Relaxed point defects in ScAlO3 (Pnma)

Each is one defect in a periodic cell, named by the atoms that it adds and removes. Nearby atoms may have rearranged, and its site needn't be the most stable one. Unless it was free, the lattice is the bulk crystal's, which may come from another functional.

N in place of one O atom (Al16NO47Sc16, charge -1), loosely relaxed in r2SCAN:
80
Lattice="0 0 9.8573 -5.2232 -7.211 4.9286 5.2232 -7.211 4.9286" pbc="T T T"
Al -0.004 -0.005 2.462
O 0.224 -1.806 3.05
O 1.594 -4.045 3.405
O -0.995 -4.018 3.973
Sc 0.336 -5.409 4.84
Al -2.616 -7.197 4.937
Al -2.614 -3.618 4.935
Sc -0.371 -1.816 5.027
N -2.841 -5.407 5.474
O 2.379 -5.41 5.504
O -4.223 -7.691 5.875
O 1.02 -7.646 5.875
O 1.022 -3.17 5.875
O -1.578 -7.678 6.456
O 3.621 -7.651 6.451
O -1.576 -3.136 6.451
O -0.205 -5.407 6.827
Sc -2.98 -9.012 7.283
Sc 2.243 -9.035 7.295
Al -0.001 -7.209 7.401
Sc -2.287 -5.412 7.396
Al -0.003 -3.607 7.401
Sc 2.97 -5.407 7.488
O 0.223 -9.007 7.972
O 0.223 -1.81 7.971
O 1.596 -11.202 8.288
O -3.637 -6.774 8.335
O 1.597 -6.77 8.341
O 1.595 -4.044 8.342
O -1.017 -11.246 8.91
O -1.007 -6.79 8.928
O 4.202 -6.767 8.914
O -1.012 -4.025 8.926
O -2.396 -9.012 9.268
O 2.834 -9.008 9.274
Sc 0.351 -5.405 9.746
Sc 0.412 -12.618 9.784
Al -2.609 -10.817 9.854
Al -2.612 -7.198 9.851
Al 2.615 -7.208 9.857
Al -2.613 -3.619 9.852
Sc -0.375 -9.001 9.953
Sc -0.374 -1.82 9.953
O 2.383 -5.408 10.444
O -2.839 -5.41 10.468
O 1.006 -10.337 10.804
O -4.217 -7.657 10.784
O 1.021 -7.639 10.801
O 1.024 -3.177 10.803
O -1.6 -10.375 11.378
O -1.589 -7.659 11.367
O 3.628 -7.641 11.378
O -1.586 -3.155 11.363
O -0.234 -5.408 11.733
O -0.243 -12.618 11.753
Sc -2.98 -8.993 12.223
Sc 2.243 -9.007 12.211
Al -0.002 -10.81 12.319
Al 0.002 -7.21 12.314
Al 5.22 -7.213 12.318
Al 0.001 -3.607 12.314
Sc 2.987 -5.409 12.436
Sc -2.254 -5.406 12.49
O 0.224 -9.013 12.908
O -3.621 -6.827 13.211
O 1.584 -11.258 13.265
O 1.599 -6.772 13.258
O -1.024 -11.255 13.841
O -0.995 -6.797 13.828
O 4.208 -6.777 13.839
O -2.388 -9.013 14.203
O 2.828 -9.014 14.195
Sc 0.375 -12.616 14.674
Al -2.61 -10.816 14.785
Al 2.614 -7.211 14.782
Sc -0.37 -9.001 14.888
O 1.009 -10.37 15.712
O -1.594 -10.382 16.303
O -0.224 -12.618 16.66
Al -0.004 -10.813 17.245

N in place of one O atom (Al16NO47Sc16, charge +1), loosely relaxed in r2SCAN:
80
Lattice="0 0 9.8573 -5.2232 -7.211 4.9286 5.2232 -7.211 4.9286" pbc="T T T"
Al 0.008 -3.587 2.47
O 0.279 -1.698 3.062
O 1.591 -4.003 3.405
O -0.998 -4.002 4.005
Sc 0.376 -5.406 4.792
Sc -0.342 -1.78 5.01
O -2.824 -5.414 5.425
O 2.361 -5.408 5.465
O 1.026 -7.702 5.882
O -4.201 -7.635 5.895
O 1.015 -3.127 5.887
O 3.599 -7.678 6.438
O -1.615 -7.593 6.495
O -1.627 -3.235 6.507
O -0.109 -5.42 6.785
Sc -2.957 -9.056 7.237
Sc 2.257 -9.03 7.324
Sc -2.071 -5.443 7.336
Al -0.003 -10.803 7.415
Al 0.031 -7.242 7.405
Al 0.013 -3.592 7.415
Al -0.013 -0.032 7.426
Sc 2.893 -5.429 7.466
O 0.223 -9.024 7.969
O 0.214 -1.815 7.993
O 1.596 -11.222 8.342
O 1.585 -6.797 8.352
N -3.724 -6.268 8.366
O 1.57 -4.058 8.361
O -1.042 -11.198 8.936
O -0.986 -6.77 8.93
O 4.146 -6.759 8.891
O -1.043 -4.101 8.916
O -2.437 -8.907 9.232
O 2.836 -9.017 9.312
Sc 0.343 -12.619 9.696
Sc 0.367 -5.416 9.789
Al 2.608 -3.615 9.844
Al -2.639 -10.771 9.856
Al 2.601 -10.804 9.874
Sc -0.401 -8.993 9.95
Al 2.607 -7.208 9.856
Al -2.592 -7.085 9.902
Al -2.562 -3.699 9.95
Sc -0.384 -1.787 9.982
O 2.405 -5.41 10.472
O -2.819 -5.393 10.614
O 1.015 -7.657 10.81
O -4.226 -7.6 10.79
O 1.021 -3.156 10.808
O 1.026 -10.396 10.852
O -1.631 -10.32 11.352
O -1.575 -7.654 11.392
O 3.648 -7.643 11.367
O -1.558 -3.136 11.403
O -0.368 -12.603 11.605
O -0.206 -5.404 11.783
Sc -2.987 -8.969 12.224
Sc 2.264 -8.965 12.17
Al -0.045 -14.328 12.288
Al -0.102 -10.871 12.256
Al 0.002 -7.23 12.325
Sc -2.224 -5.414 12.532
Sc 2.948 -5.412 12.47
O 0.275 -9.121 12.918
O 1.491 -11.885 13.285
O -3.626 -6.817 13.264
O 1.592 -6.818 13.26
O -1.05 -11.277 13.806
O -0.995 -6.816 13.86
O 4.187 -6.835 13.871
O 2.795 -9.126 14.169
O -2.381 -9.019 14.219
Al 2.587 -7.254 14.785
Al -2.622 -7.235 14.79
Sc 0.218 -12.646 14.852
Sc -0.342 -9.05 14.869
O 1.004 -10.45 15.687
O -1.566 -10.388 16.28
O -0.245 -12.626 16.829

N in place of one O atom (Al16NO47Sc16, charge +3), loosely relaxed in r2SCAN:
80
Lattice="0 0 9.8573 -5.2232 -7.211 4.9286 5.2232 -7.211 4.9286" pbc="T T T"
Al 0.009 -3.62 2.474
O 0.28 -1.788 3.104
O 1.61 -4.039 3.413
O -1.001 -4.036 3.996
Sc 0.4 -5.417 4.795
Al -2.61 -7.221 4.957
Sc -0.347 -1.828 5.064
O -2.831 -5.405 5.434
O 2.449 -5.425 5.517
O 1.024 -7.681 5.882
O 1.054 -3.149 5.879
O -4.203 -7.686 5.977
O 3.574 -7.715 6.419
O -1.62 -7.608 6.497
O -1.6 -3.229 6.48
O -0.111 -5.408 6.783
Sc -2.937 -9.102 7.243
Sc 2.217 -9.072 7.297
Sc -2.048 -5.318 7.333
Al -0.012 -10.809 7.41
Al 5.022 -7.41 7.355
Al 0.006 -7.221 7.398
Al 0.054 -3.598 7.389
Al 0.005 -0.026 7.396
Sc 2.891 -5.414 7.53
O 0.241 -1.808 7.927
O 0.209 -9.016 7.956
O 1.591 -11.237 8.331
O 1.553 -6.765 8.364
O 1.594 -4.03 8.351
O -1.009 -11.212 8.943
O 4.167 -6.786 8.855
O -1.097 -6.722 8.886
O -1.011 -4.047 8.906
O -2.399 -8.933 9.249
O 2.836 -9.025 9.283
Sc 0.396 -12.632 9.635
Al 2.61 -10.809 9.849
Al 2.601 -7.226 9.844
Sc 0.366 -5.411 9.782
Al -2.609 -10.802 9.858
Sc -0.338 -9.04 9.927
Al -2.568 -3.671 9.922
Al 2.61 -3.617 9.859
Sc -0.365 -1.84 9.894
Al -2.504 -7.207 10.013
O -2.874 -5.446 10.414
O 2.428 -5.421 10.44
O -4.212 -7.579 10.708
O 1.019 -10.373 10.845
O 1.016 -7.658 10.804
O 1.014 -3.191 10.806
O 3.661 -7.65 11.349
O -1.589 -10.395 11.369
O -1.557 -7.69 11.444
O -1.583 -3.196 11.4
O -0.219 -5.425 11.759
O 0.039 -12.685 11.853
Sc 2.28 -8.955 12.173
Al -0.089 -10.677 12.324
Sc -2.953 -9.034 12.271
Al 0.019 -7.222 12.345
Sc 2.954 -5.421 12.443
Sc -2.217 -5.413 12.484
N 1.116 -12.866 12.82
O 0.271 -9.025 12.954
O 1.476 -11.479 13.212
O -3.626 -6.807 13.271
O 1.615 -6.793 13.266
O -1.05 -11.272 13.791
O 4.224 -6.854 13.877
O -1 -6.789 13.867
O 2.806 -9.112 14.167
O -2.39 -9.017 14.245
Sc 0.209 -12.599 14.849
Al 2.598 -7.258 14.777
Sc -0.351 -9.001 14.92
O 1.006 -10.451 15.699
O -1.563 -10.414 16.283
O -0.228 -12.634 16.818

N in place of one O atom (Al16NO47Sc16, charge +2, atomic moments summing to 0.7 μB), loosely relaxed in r2SCAN:
80
Lattice="0 0 9.8573 -5.2232 -7.211 4.9286 5.2232 -7.211 4.9286" pbc="T T T"
Al 0.006 -3.588 2.473
O 0.273 -1.696 3.067
O 1.589 -4.003 3.405
O -1 -4.005 4.003
Sc 0.383 -5.408 4.78
Al -2.618 -7.22 4.942
Sc -0.342 -1.78 5.02
O -2.823 -5.407 5.426
O 2.372 -5.414 5.461
O 1.017 -7.705 5.884
O -4.203 -7.614 5.941
O 1.024 -3.117 5.885
O 3.572 -7.71 6.423
O -1.622 -7.571 6.506
O -1.615 -3.24 6.499
O -0.075 -5.408 6.787
Sc -2.953 -9.061 7.235
Sc 2.237 -9.049 7.329
Al 5.064 -7.194 7.335
Sc -2.008 -5.374 7.297
Al -0.01 -10.801 7.422
Al 0.024 -7.238 7.408
Al 0.037 -3.575 7.41
Al -0.009 -0.02 7.419
Sc 2.865 -5.412 7.465
O 0.214 -9.02 7.97
O 0.221 -1.8 7.973
O 1.595 -11.217 8.333
N -3.739 -6.044 8.324
O 1.573 -6.786 8.361
O 1.58 -4.032 8.364
O -1.034 -11.194 8.946
O 4.152 -6.758 8.885
O -1.028 -6.746 8.921
O -1.03 -4.075 8.914
O -2.425 -8.904 9.234
O 2.833 -9.017 9.313
Sc 0.342 -12.623 9.707
Sc 0.366 -5.407 9.788
Al -2.641 -10.771 9.853
Al 2.602 -10.804 9.862
Al 2.602 -7.207 9.856
Al 2.605 -3.611 9.858
Sc -0.374 -9.024 9.951
Al -2.53 -7.155 9.976
Al -2.546 -3.68 9.957
Sc -0.379 -1.794 9.954
O -2.841 -5.421 10.537
O 2.409 -5.409 10.472
O -4.217 -7.571 10.748
O 1.015 -7.663 10.81
O 1.015 -3.154 10.811
O 1.023 -10.411 10.857
O -1.634 -10.334 11.351
O -1.561 -7.676 11.425
O 3.655 -7.643 11.361
O -1.569 -3.16 11.411
O -0.347 -12.631 11.649
O -0.213 -5.411 11.776
Sc 2.266 -8.965 12.166
Al -0.126 -10.847 12.257
Sc -2.976 -8.99 12.262
Al 0.01 -7.233 12.334
Sc -2.225 -5.412 12.521
Sc 2.945 -5.41 12.477
O 0.274 -9.12 12.921
O 1.503 -11.811 13.252
O -3.625 -6.818 13.263
O 1.596 -6.819 13.257
O -1.056 -11.262 13.806
O -0.997 -6.809 13.862
O 4.194 -6.845 13.879
O 2.796 -9.129 14.166
O -2.39 -9.009 14.247
Al 2.577 -7.264 14.78
Sc 0.162 -12.602 14.878
Sc -0.341 -9.045 14.874
O 1.005 -10.465 15.681
O -1.564 -10.389 16.286
O -0.246 -12.624 16.837

N in place of one O atom (Al16NO47Sc16, atomic moments summing to 0.7 μB), loosely relaxed in r2SCAN:
80
Lattice="0 0 9.8573 -5.2232 -7.211 4.9286 5.2232 -7.211 4.9286" pbc="T T T"
Al 0.011 -3.605 2.466
O 0.232 -1.782 3.055
O 1.59 -4.043 3.418
O -1.014 -4.036 3.988
Sc 0.371 -5.407 4.821
Al -2.61 -3.604 4.938
Sc -0.364 -1.799 5.037
O -2.832 -5.412 5.506
O 2.383 -5.409 5.51
O -4.222 -7.652 5.839
O 1.02 -7.655 5.874
O 1.023 -3.159 5.877
O 3.615 -7.672 6.431
O -1.586 -3.162 6.449
O -1.592 -7.624 6.457
O -0.204 -5.404 6.807
Sc -2.972 -8.991 7.276
Sc 2.251 -9.032 7.291
Al 0.001 -10.814 7.394
Al 0.021 -7.215 7.401
Al 5.173 -7.203 7.358
Al -0.001 -3.6 7.396
Sc -2.195 -5.451 7.473
Sc 2.959 -5.392 7.501
O 0.228 -9.012 7.98
O 0.222 -1.802 7.981
O 1.594 -11.249 8.345
O 1.586 -6.762 8.341
O 1.59 -4.032 8.346
N -3.685 -6.789 8.365
O -1.021 -11.244 8.918
O -0.991 -6.768 8.928
O 4.153 -6.763 8.895
O -1.019 -4.051 8.914
O -2.39 -8.992 9.268
O 2.834 -9.015 9.277
Sc 0.364 -12.621 9.743
Sc 0.37 -5.396 9.764
Al -2.613 -10.809 9.859
Al -2.573 -7.178 9.907
Al 2.605 -7.208 9.853
Al -2.617 -3.628 9.857
Sc -0.363 -9.02 9.963
Sc -0.372 -1.819 9.958
O -2.823 -5.403 10.49
O 2.386 -5.404 10.453
O 1.027 -10.379 10.814
O -4.202 -7.651 10.819
O 1.024 -7.657 10.807
O 1.026 -3.163 10.809
O -1.593 -10.37 11.377
O -1.575 -7.661 11.397
O 3.637 -7.647 11.371
O -1.581 -3.168 11.378
O -0.255 -12.618 11.707
O -0.215 -5.409 11.747
Sc -2.976 -9.017 12.225
Sc 2.255 -9.003 12.204
Al 0.004 -10.833 12.326
Al -5.223 -7.209 12.332
Al 0.008 -7.216 12.328
Sc 2.975 -5.407 12.434
Sc -2.237 -5.396 12.452
O 0.242 -9.032 12.916
O 1.583 -11.351 13.276
O -3.624 -6.77 13.261
O 1.596 -6.776 13.264
O -1.023 -11.262 13.84
O -1.011 -6.773 13.845
O 4.196 -6.774 13.84
O -2.378 -9.01 14.206
O 2.827 -9.032 14.188
Sc 0.345 -12.656 14.696
Al -2.604 -10.813 14.793
Al -2.613 -7.213 14.778
Al 2.606 -7.219 14.782
Sc -0.353 -9.018 14.889
O 1.028 -10.373 15.736
O -1.582 -10.365 16.304
O -0.229 -12.617 16.688
